Relaxed surfaces of HfNiBi (F-43m)

Miller indices refer to the conventional cell with roughly a = 6.2 Å. A slab's termination, or an adsorbate's site, needn't be the most stable one. Unless it was free, the lattice is the bulk crystal's, which may come from another functional.

A (111) slab (3 Bi, 3 Hf and 3 Ni atoms), relaxed in r2SCAN with the first 5 atoms held:
9
Lattice="4.3944 0 0 -2.1972 3.8057 0 0 0 23.97" pbc="T T F"
Bi 0 2.537 6.118
Ni 2.197 1.269 7.242
Hf 0 0 7.942
Bi 2.197 1.269 9.838
Ni 0 0 10.735
Hf 0 2.537 11.672
Bi 0 0 13.419
Ni 0 2.537 14.4
Hf 2.197 1.269 15.07

A (111) slab with H added as an adsorbate (9 Bi, 1 H, 9 Hf and 9 Ni atoms), relaxed in r2SCAN with the first 15 atoms held:
28
Lattice="0 7.6113 0 -6.5916 3.8057 0 0 0 23.97" pbc="T T F"
Bi -4.394 2.537 6.118
Bi 0 2.537 6.118
Bi -2.197 6.343 6.118
Ni -2.197 1.269 7.242
Ni -4.394 5.074 7.242
Ni 0 5.074 7.242
Hf 0 0 7.942
Hf -2.197 3.806 7.942
Hf -4.394 7.611 7.942
Bi -2.197 1.269 9.838
Bi -4.394 5.074 9.838
Bi 0 5.074 9.838
Ni 0 0 10.735
Ni -2.197 3.806 10.735
Ni -4.394 7.611 10.735
Hf -0.016 2.547 11.66
Hf -2.181 6.352 11.66
Hf -4.394 10.13 11.66
Bi -6.559 3.824 13.433
Bi -2.229 3.824 13.433
Bi -4.395 7.575 13.433
Ni -0.021 2.549 14.386
Ni -2.176 6.355 14.383
Ni -4.394 10.124 14.386
Hf -2.197 1.268 15.065
Hf 0 5.074 15.065
Hf -4.393 5.075 15.299
H -4.393 5.075 17.124

A (111) slab with H added as an adsorbate (9 Bi, 1 H, 9 Hf and 9 Ni atoms), relaxed in r2SCAN with the first 15 atoms held:
28
Lattice="0 7.6113 0 -6.5916 3.8057 0 0 0 23.97" pbc="T T F"
Bi -4.394 2.537 6.118
Bi 0 2.537 6.118
Bi -2.197 6.343 6.118
Ni -2.197 1.269 7.242
Ni -4.394 5.074 7.242
Ni 0 5.074 7.242
Hf 0 0 7.942
Hf -2.197 3.806 7.942
Hf -4.394 7.611 7.942
Bi -2.197 1.269 9.838
Bi -4.394 5.074 9.838
Bi 0 5.074 9.838
Ni 0 0 10.735
Ni -2.197 3.806 10.735
Ni -4.394 7.611 10.735
Hf -4.385 2.532 11.684
Hf -0.002 2.547 11.672
Hf -2.207 6.34 11.672
Bi -6.586 3.802 13.389
Bi -2.203 3.801 13.431
Bi -4.393 7.619 13.431
Ni -4.398 2.539 14.403
Ni -2.198 6.33 14.393
Ni -6.581 6.35 14.393
Hf -2.136 1.233 15.048
Hf -4.41 5.091 15.082
Hf -0.022 5.079 15.082
H -4.774 2.756 15.9
